Relaxed surfaces of Tl2HgGeTe4 (I-42m)

Miller indices refer to the conventional cell with roughly a = 8.4 Å, c = 7.1 Å. A slab's termination, or an adsorbate's site, needn't be the most stable one. Unless it was free, the lattice is the bulk crystal's, which may come from another functional.

A (110) slab (3 Ge, 3 Hg, 12 Te and 6 Tl atoms), relaxed in r2SCAN+rVV10:
24
Lattice="6.9381 0 0 -3.2835 6.112 0 0 0 32.2643" pbc="T T F"
Tl 4.417 1.737 7.589
Te 0.83 1.226 8.065
Hg 1.769 3.038 10.031
Te 1.07 5.816 10.119
Ge -3.258 6.083 10.191
Te 4.591 3.633 10.258
Te 0.825 1.4 12.233
Tl 4.397 1.518 13.162
Tl -0.739 4.632 13.167
Te 2.65 4.397 14.047
Te 2.782 0.599 16.132
Te -0.777 2.756 16.132
Ge 1.829 3.038 16.132
Hg 3.632 6.104 16.132
Te 2.65 4.397 18.217
Tl 4.397 1.518 19.102
Tl -0.739 4.632 19.097
Te 0.825 1.4 20.032
Te 4.591 3.633 22.007
Te 1.07 5.816 22.145
Ge -3.258 6.083 22.074
Hg 1.769 3.038 22.233
Te 0.83 1.226 24.2
Tl 4.417 1.737 24.675

A (100) slab (3 Ge, 3 Hg, 12 Te and 6 Tl atoms), relaxed in r2SCAN+rVV10:
24
Lattice="7.1213 0 0 0 8.4213 0 0 0 25.7667" pbc="T T F"
Te 2.048 1.496 7.218
Te 5.073 6.925 7.218
Hg 0 0 8.378
Ge 3.561 0 8.703
Tl 0 4.211 8.768
Tl 3.561 4.211 8.931
Te 5.209 1.445 10.154
Te 1.912 6.976 10.154
Te 1.583 2.746 11.395
Te 5.538 5.675 11.395
Tl 0 0 12.883
Tl 3.561 0 12.883
Ge 0 4.211 12.883
Hg 3.561 4.211 12.883
Te 5.538 2.746 14.372
Te 1.583 5.675 14.372
Te 1.912 1.445 15.612
Te 5.209 6.976 15.612
Tl 3.561 4.211 16.836
Tl 0 4.211 16.999
Ge 3.561 0 17.063
Hg 0 0 17.389
Te 5.073 1.496 18.549
Te 2.048 6.925 18.549

A (110) slab (4 Ge, 4 Hg, 16 Te and 8 Tl atoms), relaxed in r2SCAN+rVV10 with the first 12 atoms held:
32
Lattice="6.9381 0 0 -3.2835 6.112 0 0 0 38.2191" pbc="T T F"
Hg 0 0 16.132
Te 2.797 0.62 16.132
Te -0.778 2.758 16.132
Ge 1.827 3.056 16.132
Te 2.645 4.423 18.215
Tl 4.383 1.528 19.11
Tl -0.728 4.584 19.11
Te 0.817 1.367 20.004
Ge 0 0 22.087
Hg 1.827 3.056 22.087
Te 4.625 3.676 22.087
Te 1.05 5.814 22.087
Tl 4.415 1.753 7.593
Te 0.832 1.235 8.067
Hg 1.767 3.049 10.034
Te 1.07 5.831 10.118
Ge -3.26 6.094 10.19
Te 4.588 3.643 10.269
Te 0.831 1.406 12.233
Tl 4.4 1.525 13.159
Tl -0.732 4.637 13.169
Te 2.657 4.414 14.048
Te 0.83 1.358 24.171
Tl 4.379 1.581 25.05
Tl -0.711 4.581 25.06
Te 2.658 4.462 25.986
Te 2.76 0.587 27.95
Ge 1.85 3.038 28.029
Te -0.757 2.775 28.101
Hg 3.594 6.105 28.185
Te 2.659 4.291 30.152
Tl -0.696 4.809 30.626
